Relaxed structures: amorphous SiO2/HfO2 with an oxide layer of 75% W and 25% Ta

Each slab has the added oxide between SiO2 below and HfO2 above. Learned potentials melted, quenched and relaxed it. DFT then relaxed only its middle, for up to 12 steps.

A slab (Hf24O119Si24Ta2W6), relaxed in r2SCAN:
175
Lattice="10.5 0 0 0 10.5 0 0 0 31" pbc="T T F"
O 7.487 4.775 5.453
O 4.785 4.361 5.562
O 6.222 2.207 5.725
O 2.153 3.563 5.922
O 9.976 4.324 5.886
O 9.567 6.902 5.918
Si 6.265 3.812 6.011
O 1.538 8.068 6.138
O 0.274 1.742 6.212
Si 8.825 5.439 6.216
O 9.984 9.557 6.307
O 6.051 10.086 6.285
O 8.296 1.01 6.379
Si 3.409 4.463 6.445
Si 0.625 3.317 6.456
O 2.889 5.972 6.467
O 4.306 8.141 6.542
Si 6.728 1.001 6.709
Si 10.488 8.053 6.656
Si 9.77 0.587 6.8
Si 2.859 7.511 6.907
Si 5.507 8.925 7.288
O 6.395 3.799 7.632
O 8.242 5.737 7.702
O 6.797 7.999 7.726
O 0.604 3.731 8.011
O 3.838 4.085 7.979
O 6.477 1.127 8.337
O 0.049 7.833 8.308
O 9.853 0.628 8.406
Si 7.15 6.618 8.519
O 2.609 7.785 8.49
Si 5.287 4.387 8.641
O 4.895 9.647 8.607
O 5.663 5.964 8.707
Si 1.286 8.243 9.302
Si 5.678 0.262 9.482
Si 0.807 3.536 9.591
O 1.276 9.838 9.605
Si 0.284 0.608 9.714
O 1.163 1.967 9.831
O 7.824 6.845 9.933
O 2.009 4.543 10.007
O 5.681 3.715 10.06
O 4.696 1.19 10.398
O 6.655 9.861 10.431
O 10.063 3.937 10.596
O 1.289 7.524 10.753
O 9.772 0.514 10.949
O 7.859 2.377 11.289
Si 6.642 3.486 11.38
Si 7.894 6.438 11.48
Si 2.495 4.633 11.552
Si 4.302 1.997 11.79
O 3.26 3.24 11.775
O 7.121 5.007 11.762
O 3.183 6.086 11.873
O 9.445 6.183 11.863
Si 8.728 1.151 11.996
Si 6.866 9.33 11.959
Si 10.112 4.715 12.053
Si 2.235 7.425 12.066
O 7.347 7.79 12.187
O 3.079 8.785 12.249
O 5.623 2.722 12.386
O 1.166 4.705 12.474
O 7.874 10.408 12.589
O 3.683 0.854 12.756
O 5.506 9.44 12.783
Si 3.997 9.808 13.105
O 9.567 1.629 13.284
O 9.334 4.162 13.355
O 1.324 7.32 13.422
O 7.289 2.768 14.483
W 8.964 2.831 14.64
O 1.155 2.856 14.691
O 3.793 9.591 14.7
Ta 0.862 7.399 15.237
O 0.13 9.132 15.293
O 1.655 5.494 15.55
O 9.713 6.688 15.806
O 9.211 1.34 15.921
W 1.932 3.743 15.942
O 3.682 3.249 16.012
O 9.283 3.817 16.19
O 5.185 7.951 16.346
O 2.321 7.881 16.452
W 3.54 9.233 16.508
Hf 9.501 10.021 16.72
O 2.547 0.088 16.826
O 6.408 3.505 16.978
O 7.708 9.225 17.099
O 1.154 3.103 17.422
O 7.581 6.611 17.616
Hf 9.69 2.576 17.741
W 4.848 3.438 17.672
W 9.417 6.779 17.741
Ta 6.256 8.103 17.832
O 10.276 8.353 17.772
O 3.966 5.056 17.87
O 0.212 5.555 17.938
O 10.494 0.665 18.09
O 4.549 9.503 18.093
O 4.438 1.772 18.228
O 8.126 1.296 18.666
O 5.467 7.027 19.299
O 9.648 3.682 19.412
O 5.397 3.881 19.531
O 6.589 9.218 19.537
O 9.372 6.768 19.631
O 2.214 1.463 19.702
O 2.314 6.731 19.694
O 2.274 9.466 19.715
Hf 3.902 0.385 19.801
O 2.294 4.246 19.897
Hf 4.02 5.547 19.925
O 9.227 9.699 19.946
Hf 0.667 0.166 20.009
Hf 0.691 5.556 20.009
W 7.602 0.285 20.074
O 5.894 1.069 20.229
Hf 2.373 8.121 21.249
Hf 5.876 8.06 21.24
O 8.08 1.502 21.342
O 0.339 1.762 21.258
Hf 2.193 2.82 21.256
Hf 5.685 2.936 21.302
Hf 9.254 3.152 21.319
Hf 9.227 8.069 21.328
O 3.937 1.79 21.414
O 0.544 7.012 21.465
O 4.119 6.967 21.477
O 7.539 7.058 21.508
O 4.154 9.537 21.502
O 7.469 4.043 21.702
O 0.456 4.332 21.718
O 4.164 4.311 21.716
O 0.616 9.518 21.733
O 7.478 9.592 21.766
O 2.3 3.137 23.389
O 5.803 3.134 23.387
O 9.297 3.136 23.386
O 2.304 8.387 23.393
O 5.798 8.385 23.387
O 9.299 8.385 23.39
O 2.3 0.415 23.585
O 5.798 0.413 23.586
O 9.3 0.412 23.583
O 2.301 5.665 23.584
O 5.801 5.663 23.581
O 9.301 5.664 23.584
Hf 0.549 4.552 23.871
Hf 4.05 4.551 23.87
Hf 7.549 4.551 23.87
Hf 0.55 9.802 23.874
Hf 4.049 9.8 23.875
Hf 7.548 9.801 23.872
Hf 2.3 1.888 24.974
Hf 5.799 1.888 24.974
Hf 9.299 1.889 24.971
Hf 2.302 7.136 24.976
Hf 5.801 7.137 24.972
Hf 9.3 7.137 24.975
O 0.547 3.184 25.345
O 4.051 3.183 25.345
O 7.55 3.185 25.348
O 0.549 8.433 25.349
O 7.547 8.434 25.346
O 0.549 0.743 25.398
O 4.048 0.741 25.4
O 7.55 0.742 25.396
O 0.551 5.991 25.398
O 4.051 5.99 25.396
O 7.551 5.992 25.396
O 4.053 8.432 25.351

A slab (Hf24O119Si24Ta2W6), relaxed in r2SCAN:
175
Lattice="10.5 0 0 0 10.5 0 0 0 31" pbc="T T F"
O 8.751 1.072 5.456
O 0.899 1.515 5.573
O 9.747 3.645 5.664
O 7.981 8.925 5.734
O 6.188 0.344 5.934
O 9.071 6.394 5.94
O 3.649 1.097 5.988
Si 9.928 2.061 6.044
Si 7.746 10.481 6.173
O 7.373 4.471 6.313
Si 8.949 4.845 6.445
Si 2.13 1.106 6.572
Si 8.864 7.868 6.615
O 10.311 8.581 6.694
Si 5.07 1.144 6.786
O 5.533 2.681 6.953
O 1.906 10.106 7.148
Si 6.373 3.944 7.463
O 9.815 1.931 7.673
O 2.064 2.247 7.705
O 8.029 0.079 7.779
O 5.334 5.141 7.804
Si 0.784 9.171 7.831
O 9.45 4.824 8.002
O 8.181 7.773 8.1
O 4.922 0.519 8.287
O 1.421 7.861 8.517
Si 9.256 0.728 8.612
O 7.304 3.575 8.757
O 10.433 10.126 8.844
O 3.167 4.187 8.953
Si 4.35 5.271 9.073
Si 2.384 2.801 9.168
O 3.718 6.763 9.152
Si 8.477 4.584 9.286
Si 2.619 7.826 9.602
O 3.235 9.339 9.644
Si 4.073 0.26 9.7
Si 8.048 7.561 9.695
O 7.874 5.97 9.834
O 3.197 1.615 9.913
O 0.986 2.957 9.888
O 8.744 1.311 10.015
O 5.212 4.931 10.397
O 6.755 8.158 10.511
O 9.325 8.205 10.502
O 9.258 4.059 10.569
O 1.997 7.131 10.925
Si 0.159 3.513 11.126
O 4.803 0.162 11.159
Si 8.843 1.412 11.633
O 1.054 4.677 11.768
O 10.196 2.252 12.041
Si 5.107 5.169 11.991
Si 2.035 5.941 12.021
Si 9.304 8.849 12.012
Si 6.614 7.883 12.137
O 8.869 10.392 12.129
O 7.556 2.132 12.292
O 3.532 5.397 12.286
O 6.023 6.417 12.42
O 0.293 8.838 12.635
O 2.977 9.289 12.612
Si 4.466 10.033 12.638
O 5.681 3.898 12.8
O 8.125 8.002 12.765
O 5.613 8.914 12.839
O 1.426 6.648 13.315
Si 6.912 3.074 13.437
Si 1.598 9.264 13.454
O 4.485 0.51 13.917
O 8.1 4.062 14.032
O 1.419 0.245 14.16
O 6.354 2.231 14.704
O 9.774 2.074 14.832
O 0.315 4.762 14.801
O 1.75 8.57 14.986
Ta 1.478 6.468 15.201
W 9.465 3.668 15.29
O 3.115 5.948 15.339
O 9.877 7.254 15.555
Ta 5.001 1.321 15.719
O 7.795 9.164 15.777
W 1.88 10.464 15.97
O 3.042 1.388 16.088
W 8.525 7.828 16.546
O 5.157 10.136 16.52
O 8.01 3.844 16.639
O 0.482 0.389 16.814
O 7.31 6.441 16.933
O 10.422 3.513 16.999
O 1.225 5.948 17.161
O 2.776 9.35 17.207
O 5.478 2.081 17.35
W 7.538 4.907 18.044
O 9.174 8.319 18.125
W 0.76 4.579 18.223
O 5.364 8.082 18.174
W 4.415 9.584 18.203
O 2.204 3.525 18.354
O 5.881 4.346 18.388
O 9.352 5.37 18.491
O 5.476 0.184 19.137
O 3.079 0.333 19.447
Hf 5.926 2.343 19.385
O 7.867 3.481 19.462
O 0.258 3.381 19.825
O 0.997 5.779 19.77
O 7.312 6.091 19.762
O 3.81 8.556 19.869
O 0.335 0.859 19.982
O 7.542 1.062 19.996
Hf 2.137 2.077 20.006
O 0.509 8.351 20.047
O 7.316 8.566 20.021
O 4.077 2.774 20.068
O 3.933 5.998 20.145
Hf 9.087 7.579 20.1
Hf 5.612 7.377 20.274
Hf 9.225 2.083 20.39
Hf 2.229 7.348 20.449
O 5.981 3.569 21.258
Hf 4.11 4.454 21.399
Hf 7.527 4.787 21.431
Hf 0.453 9.937 21.442
Hf 3.888 10.149 21.394
Hf 7.268 10.076 21.416
O 2.206 3.617 21.484
Hf 0.481 4.714 21.493
O 9.139 8.948 21.582
O 9.274 6.164 21.675
O 5.519 8.819 21.672
O 9.178 3.588 21.782
O 2.24 8.883 21.802
O 5.587 0.832 21.87
O 2.229 0.955 21.851
O 5.816 6.067 21.902
O 9.184 0.868 21.972
O 2.019 6.155 22.003
O 0.439 4.981 23.557
O 3.931 4.973 23.555
O 7.433 4.975 23.552
O 0.432 10.23 23.552
O 3.933 10.226 23.55
O 7.437 10.224 23.551
O 0.434 2.258 23.743
O 3.934 2.251 23.747
O 7.436 2.251 23.746
O 0.436 7.507 23.746
O 3.934 7.5 23.749
O 7.436 7.501 23.747
Hf 2.182 1.14 24.032
Hf 5.684 1.138 24.034
Hf 9.186 1.139 24.036
Hf 2.184 6.388 24.041
Hf 5.684 6.387 24.038
Hf 9.186 6.39 24.037
Hf 0.435 3.724 25.138
Hf 3.934 3.723 25.138
Hf 7.435 3.722 25.136
Hf 0.435 8.976 25.136
Hf 3.935 8.974 25.135
Hf 7.436 8.974 25.136
O 2.185 5.017 25.517
O 5.683 5.016 25.51
O 9.182 5.016 25.508
O 2.183 10.269 25.505
O 5.684 10.266 25.507
O 9.183 10.267 25.511
O 2.183 2.575 25.562
O 5.685 2.575 25.56
O 9.187 2.575 25.564
O 2.185 7.828 25.565
O 5.685 7.826 25.561
O 9.186 7.825 25.563

A slab (Hf24O119Si24Ta2W6), relaxed in r2SCAN:
175
Lattice="10.5 0 0 0 10.5 0 0 0 31" pbc="T T F"
O 8.5 3.417 5.126
O 6.526 1.433 5.644
Si 7.221 2.867 6.046
O 3.839 0.305 6.214
O 5.876 3.805 6.258
Si 9.366 3.855 6.516
Si 5.399 0.698 6.611
O 0.466 3.497 6.736
O 9.153 5.465 6.668
O 6.089 9.77 6.878
O 1.533 9.385 7.065
Si 2.679 0.043 7.362
O 8.234 2.994 7.398
O 3.312 3.668 7.359
O 7.688 7.738 7.456
O 1.906 1.447 7.594
Si 4.943 3.433 7.569
Si 1.785 3.06 7.661
O 5.182 1.82 7.801
Si 8.811 6.591 7.789
O 10.291 7.312 7.981
Si 6.584 8.789 8.046
Si 1.046 8.331 8.244
O 5.672 4.279 8.749
O 2.461 7.602 8.687
O 5.242 8.067 8.668
O 3.459 9.999 8.708
O 8.081 5.749 8.986
O 7.314 9.8 9.095
O 1.367 3.552 9.157
Si 3.756 8.474 9.24
O 0.505 9.265 9.458
Si 6.837 4.934 9.71
O 0.759 1.29 10.271
Si 1.031 2.835 10.559
O 7.648 3.836 10.622
Si 0.156 10.331 10.594
Si 7.6 9.844 10.71
O 3.703 8.378 10.831
O 6.021 5.765 10.858
O 9.101 10.498 10.868
O 10.249 3.606 11.148
O 6.593 0.573 11.162
O 7.386 8.521 11.518
O 2.228 2.969 11.638
Si 8.825 4.118 11.671
O 0.964 9.817 11.897
O 4.651 1.967 12.118
O 8.92 5.681 12.157
O 4.136 4.587 12.312
Si 5.354 5.677 12.323
Si 5.609 0.683 12.396
Si 4.047 8.459 12.402
Si 3.573 3.09 12.498
O 0.521 7.21 12.597
O 4.745 9.864 12.715
O 4.838 7.116 12.815
Si 1.134 8.677 12.985
O 8.569 3.276 13.071
Si 9.957 6.216 13.278
O 2.686 8.452 13.297
O 6.337 5.122 13.521
O 6.466 0.912 13.753
O 0.04 4.785 13.862
O 3.233 2.786 14.092
O 0.284 9.228 14.274
O 0.775 2.184 14.362
W 9.799 3.152 14.492
O 9.448 7.006 14.637
Si 6.261 4.64 15.047
Si 7.031 1.586 15.056
O 8.653 1.739 15.058
O 6.391 3.048 15.238
Si 9.818 8.45 15.269
O 2.483 0.404 15.481
W 2.374 2.122 15.617
O 4.844 5.039 15.762
O 8.449 9.163 15.763
O 7.354 5.344 15.996
O 4.559 9.444 15.958
O 9.745 3.846 16.131
O 2.39 4.241 16.115
O 6.626 0.644 16.346
O 3.989 1.963 16.74
O 0.215 8.479 16.7
O 1.168 2.248 17.04
W 4.185 0.108 17.144
W 3.63 5.079 17.16
O 3.232 6.717 17.171
Ta 7.279 9.504 17.203
O 6.525 7.815 17.427
O 0.612 5.966 17.459
Hf 0.356 3.961 17.831
Hf 7.267 5.953 17.834
O 8.872 7.175 18.11
O 2.737 10.157 18.077
W 0.154 7.493 18.226
O 8.892 4.588 18.447
O 5.325 4.973 18.413
O 5.55 10.177 18.362
O 8.56 10.021 18.473
O 2.329 4.439 18.555
O 1.548 8.14 19.248
O 0.237 3.328 19.972
O 7.154 5.996 20.04
O 9.835 8.375 19.998
O 0.102 0.324 20.125
O 3.853 0.775 20.13
O 0.253 5.902 20.103
Hf 2.221 9.984 20.139
O 7.314 0.72 20.237
O 3.893 3.527 20.326
O 7.076 3.561 20.278
O 3.764 5.961 20.27
O 3.897 8.774 20.253
O 7.203 8.792 20.268
Hf 8.934 4.764 20.448
W 8.881 10.034 20.418
Hf 2.069 4.801 20.537
Ta 5.427 4.787 20.492
Hf 5.514 10.067 20.522
Hf 0.257 2.036 21.602
Hf 0.233 7.405 21.627
O 1.971 0.987 21.687
Hf 3.746 2.087 21.691
Hf 7.226 2.162 21.711
Hf 3.707 7.416 21.688
Hf 7.228 7.389 21.679
O 9.011 0.946 21.857
O 5.524 6.194 21.89
O 8.962 6.291 21.882
O 5.512 1.018 21.991
O 1.947 6.286 21.961
O 1.883 8.813 21.966
O 1.925 3.485 22.103
O 9.022 3.474 22.073
O 8.951 8.917 22.109
O 5.497 3.575 22.164
O 5.499 8.744 22.173
O 0.223 2.402 23.79
O 3.721 2.394 23.791
O 7.217 2.398 23.794
O 3.722 7.646 23.782
O 7.222 7.649 23.787
O 0.221 7.651 23.791
O 0.22 4.928 23.988
O 3.721 4.92 23.979
O 7.223 4.924 23.981
O 0.223 10.178 23.977
O 3.723 10.172 23.985
O 7.224 10.177 23.98
Hf 1.969 3.809 24.273
Hf 5.472 3.805 24.272
Hf 8.973 3.812 24.275
Hf 1.972 9.06 24.269
Hf 5.473 9.059 24.269
Hf 8.973 9.06 24.269
Hf 0.224 1.145 25.371
Hf 3.723 1.143 25.375
Hf 7.223 1.143 25.375
Hf 0.223 6.398 25.376
Hf 3.723 6.393 25.366
Hf 7.223 6.396 25.37
O 1.968 2.437 25.747
O 8.974 2.437 25.745
O 1.974 7.688 25.742
O 5.471 7.688 25.741
O 8.972 7.69 25.743
O 5.468 2.438 25.751
O 1.974 5.247 25.799
O 5.472 5.247 25.793
O 8.97 5.248 25.804
O 1.971 10.495 25.798
O 5.475 10.496 25.796
O 8.973 10.495 25.797

A slab (Hf24O119Si24Ta2W6), relaxed in r2SCAN:
175
Lattice="10.5 0 0 0 10.5 0 0 0 30" pbc="T T F"
O 1.021 2.878 5.048
O 8.848 3.365 5.027
O 9.662 0.844 5.178
O 3.728 3.622 5.213
O 1.872 5.429 5.234
O 8.934 8.699 5.175
O 8.555 5.945 5.257
O 5.6 1.878 5.516
O 6.349 4.383 5.509
Si 10.038 2.383 5.567
Si 2.183 3.877 5.643
Si 7.954 4.515 5.774
O 3.03 7.819 5.862
Si 8.817 10.15 5.91
Si 5.149 3.364 5.961
Si 9.135 7.288 5.976
O 4.617 9.996 6.03
O 7.244 10.468 6.026
Si 1.817 6.752 6.189
O 0.26 7.228 6.154
Si 5.798 0.552 6.406
Si 4.233 8.568 6.696
O 5.679 7.827 6.891
O 10.024 2.492 7.195
O 2.139 3.711 7.264
O 8.223 7.359 7.335
O 8.171 4.303 7.389
O 9.385 9.998 7.411
O 4.959 3.397 7.589
O 2.187 6.271 7.701
O 5.723 0.973 7.988
Si 9.48 3.697 8.137
Si 6.803 7.678 8.06
O 0.044 4.913 8.24
O 3.749 8.803 8.21
O 1.15 9.013 8.208
Si 1.66 4.864 8.296
Si 10.202 9.527 8.692
Si 5.402 2.372 8.766
O 6.88 9.02 8.955
O 6.406 6.465 9.052
Si 2.459 8.84 9.172
O 9.399 3.112 9.633
O 9.331 8.469 9.611
O 6.624 3.009 9.656
O 10.393 0.233 9.772
O 4.211 2.155 9.834
O 2.218 4.545 9.762
O 2.289 7.509 10.082
Si 7.869 8.893 10.239
O 2.586 10.034 10.272
Si 6.183 6.601 10.654
O 8.035 10.357 10.916
O 4.684 7.023 11.002
Si 9.61 0.23 11.196
Si 9.65 3.167 11.233
Si 6.715 3.601 11.186
O 7.242 7.733 11.189
O 6.391 5.167 11.297
Si 2.005 4.391 11.366
Si 3.143 7.173 11.418
Si 4.182 2.193 11.461
O 0.419 4.096 11.631
O 9.915 1.679 11.838
O 8.196 3.529 11.832
O 2.918 3.141 11.875
Si 2.935 10.073 11.864
O 4.132 0.664 12.009
O 5.576 2.812 12.028
O 2.516 5.801 12.03
O 10.034 9.665 12.334
O 3.146 8.522 12.351
O 1.828 0.199 12.847
Ta 0.364 10.299 13.971
O 9.497 6.199 14.098
O 8.894 0.111 14.649
O 0.913 8.864 14.916
O 1.478 4.674 15.009
O 7.959 8.165 15.013
O 0.841 1.239 15.134
O 7.182 5.398 15.428
O 6.284 0.748 15.573
W 8.744 6.523 15.578
W 7.534 9.93 15.608
O 5.838 8.775 15.947
O 3.036 8.811 16.445
O 3.156 1.285 16.478
O 5.251 3.84 16.49
O 9.801 5.273 16.582
O 9.885 7.743 16.645
W 1.09 4.692 16.654
O 4.812 6.593 16.828
W 1.431 1.545 16.913
O 0.168 2.936 16.892
W 6.082 5.377 16.973
Ta 1.054 8.414 16.95
Hf 5.204 1.843 17.082
O 1.791 6.444 17.12
W 4.597 8.67 17.237
O 0.76 10.285 17.233
O 2.439 3.478 17.291
O 8.109 9.996 17.253
O 7.54 6.642 17.459
O 6.925 2.307 17.869
O 4.963 10.284 17.855
O 6.292 4.998 18.786
O 1.48 1.573 18.852
O 4.299 2.079 18.931
O 4.109 7.888 18.92
O 1.335 8.229 18.878
O 1.15 4.856 19.052
O 9.258 1.337 19.207
O 3.729 4.946 19.266
O 9.203 8.278 19.28
Hf 2.576 3.237 19.428
O 8.819 4.768 19.355
Hf 2.411 6.523 19.385
Hf 8.139 10.07 19.375
Hf 7.877 2.897 19.502
Hf 7.863 6.688 19.52
O 6.669 8.604 19.519
O 6.833 0.85 20.152
Hf 0.158 1.312 20.702
Hf 5.079 1.455 20.724
Hf 10.359 4.807 20.716
Hf 5.157 4.871 20.7
Hf 5.1 8.251 20.735
Hf 0.129 8.43 20.734
O 6.345 3.246 20.777
O 1.165 3.107 20.906
O 6.351 6.514 20.89
O 1.133 6.595 20.907
O 1.147 10.115 20.88
O 4.293 10.094 21.111
O 9.159 3.037 21.209
O 3.814 3.138 21.202
O 9.12 6.562 21.186
O 3.788 6.677 21.154
O 9.116 10.052 21.169
O 10.292 1.354 22.833
O 10.292 4.849 22.837
O 10.293 8.354 22.835
O 5.045 1.357 22.852
O 5.043 4.855 22.852
O 5.045 8.351 22.851
O 2.517 1.353 23.04
O 7.764 1.35 23.036
O 2.518 4.849 23.042
O 7.763 4.851 23.03
O 7.764 8.35 23.027
O 2.519 8.354 23.041
Hf 3.635 3.101 23.338
Hf 8.881 3.101 23.315
Hf 3.636 6.602 23.335
Hf 8.883 6.601 23.315
Hf 3.633 10.104 23.334
Hf 8.881 10.1 23.314
Hf 6.3 1.349 24.434
Hf 1.04 1.35 24.423
Hf 1.044 4.848 24.425
Hf 6.3 4.85 24.431
Hf 6.301 8.348 24.43
Hf 1.044 8.352 24.422
O 5.005 3.105 24.811
O 7.448 3.102 24.848
O 10.25 3.1 24.79
O 5.004 6.602 24.811
O 7.449 6.601 24.846
O 10.251 6.602 24.789
O 5.004 10.104 24.806
O 7.448 10.095 24.848
O 10.248 10.106 24.788
O 2.192 3.098 24.859
O 2.191 6.601 24.852
O 2.189 10.101 24.855

A slab (Hf24O119Si24Ta2W6), relaxed in r2SCAN:
175
Lattice="10.5 0 0 0 10.5 0 0 0 31" pbc="T T F"
O 0.058 4.29 5.393
O 0.013 8.662 5.385
O 9.067 2.102 5.502
O 8.322 10.027 5.464
O 1.52 6.485 5.636
O 8.272 7.332 5.659
O 2.578 8.879 5.725
O 6.614 1.457 5.783
O 2.605 4.09 5.758
O 8.034 4.657 5.855
Si 9.034 8.709 6.034
Si 8.101 0.973 6.138
Si 9.26 3.594 6.062
Si 1.323 4.971 6.133
Si 1.286 8.006 6.113
O 4.821 10.1 6.148
O 4.25 2.17 6.242
O 4.728 7.453 6.279
Si 5.319 1.043 6.638
O 4.949 4.838 6.581
Si 3.943 8.838 6.575
Si 3.852 3.66 6.67
Si 8.076 6.075 6.662
Si 5.199 6.271 7.285
O 6.773 6.34 7.546
O 9.481 3.463 7.679
O 9.29 6.03 7.744
O 1.049 8.034 7.726
O 9.126 8.83 7.659
O 8.233 0.871 7.76
O 1.112 4.947 7.761
O 5.707 0.946 8.228
O 3.523 3.583 8.23
O 3.565 8.89 8.154
Si 10.117 4.784 8.383
O 4.507 6.543 8.732
Si 10.39 8.672 8.662
Si 7.152 0.854 8.98
O 1.491 1.993 9.007
O 0.288 10.146 9.106
Si 2.815 3.422 9.704
Si 3.5 9.127 9.732
O 7.379 9.919 9.69
Si 1.274 0.675 9.847
O 2.555 5.114 9.794
O 6.946 2.163 9.935
O 10.176 7.693 9.949
O 10.137 4.54 9.967
Si 3.499 6.342 9.992
O 2.678 10.413 10.199
O 6.743 7.284 10.297
O 2.789 7.769 10.285
O 4.969 9.245 10.431
O 4.354 3.108 10.46
Si 6.531 8.867 10.545
O 6.717 4.638 10.638
Si 5.954 3.162 10.747
O 1.841 3.364 11.123
O 0.538 0.879 11.307
Si 0.521 4.288 11.336
Si 7.196 6.058 11.273
O 4.158 6.073 11.527
Si 10.194 7.091 11.453
O 8.718 6.407 11.695
O 0.703 5.86 11.842
O 8.26 1.235 11.912
O 7.013 9.082 12.096
O 5.994 2.774 12.367
O 10.146 3.424 12.43
O 0.107 8.358 12.416
Ta 9.83 1.506 12.545
O 6.39 6.093 12.723
W 4.618 6.077 13.306
O 4.522 8.077 13.282
Ta 5.882 9.289 13.548
O 4.319 4.289 13.616
O 5.432 0.586 13.693
Si 0.421 9.293 13.706
O 9.892 0.022 13.837
W 4.953 2.437 13.872
O 1.888 10.011 13.897
O 2.786 6.374 14.119
O 3.286 1.746 14.432
O 0.376 8.141 14.919
O 5.438 6.312 15.03
O 6.765 8.623 14.972
Si 2.457 0.478 15.119
O 5.896 2.768 15.228
W 1.513 6.743 15.348
O 0.589 5.35 15.642
O 1.237 1.203 15.944
O 3.284 10.078 16.144
W 6.174 7.313 16.456
O 9.465 10.424 16.767
O 2.283 7.182 16.896
O 4.895 8.368 16.973
O 7.812 7.741 17.151
W 0.276 0.905 17.554
O 5.866 5.994 17.619
O 10.274 2.644 17.776
Hf 2.99 8.927 17.874
O 1.309 9.864 17.905
O 6.762 10.097 18.014
Hf 8.721 9.215 18.301
O 1.708 1.689 19.01
O 9.731 0.38 19.161
O 4.917 1.433 19.192
O 9.855 7.918 19.375
O 3.823 9.966 19.432
O 1.973 4.891 19.522
Hf 0.544 3.374 19.569
O 4.673 4.497 19.63
O 7.218 4.461 19.555
O 5.5 8.27 19.565
W 5.891 10.267 19.57
O 9.956 5.087 19.678
Hf 5.871 6.2 19.668
O 2.406 7.857 19.677
O 7.104 1.217 20.131
Hf 5.998 2.975 20.079
Hf 0.857 6.52 20.144
O 7.782 9.445 20.172
Hf 3.063 1.344 20.453
O 9.473 2.763 20.699
O 7.508 6.624 20.713
Hf 8.986 0.799 21.051
O 4.377 6.506 21.075
Hf 3.324 4.663 21.154
Hf 8.51 4.801 21.171
Hf 3.775 8.493 21.152
Hf 8.837 8.1 21.315
O 4.364 2.738 21.42
O 1.754 2.998 21.386
O 5.358 9.992 21.456
O 2.356 0.016 21.599
O 9.98 6.532 21.741
O 10.081 9.624 21.703
O 6.932 3.369 21.834
O 1.842 5.908 21.889
O 7.7 0.571 22.64
O 10.181 1.228 22.827
O 2.638 8.487 22.848
O 9.878 4.316 22.92
O 7.672 5.461 23.023
O 4.256 4.675 23.139
O 7.844 8.291 23.079
O 5.16 8.049 23.22
Hf 0.763 2.844 23.385
Hf 5.747 3.156 23.406
Hf 1.049 9.998 23.42
Hf 6.189 9.895 23.488
O 5.053 1.234 23.56
Hf 0.655 6.105 23.642
O 0.197 8.074 23.756
O 2.076 1.394 23.912
Hf 6.327 6.578 24.167
Hf 8.747 1.08 24.33
O 1.691 4.3 24.391
O 7.38 2.575 24.452
Hf 8.536 4.388 24.548
Hf 3.535 8.214 24.623
O 2.238 6.628 24.849
Hf 8.92 8.358 24.789
O 6.257 4.651 24.854
O 10.068 10.13 24.941
Hf 3.662 0.985 24.993
O 9.843 2.768 24.973
Hf 3.545 4.888 24.954
O 9.619 6.048 25.034
O 7.569 10.036 24.996
O 4.853 9.795 25.114
O 2.34 9.777 25.153
O 4.624 6.601 25.387
O 3.993 2.935 25.468
O 7.386 7.336 25.56
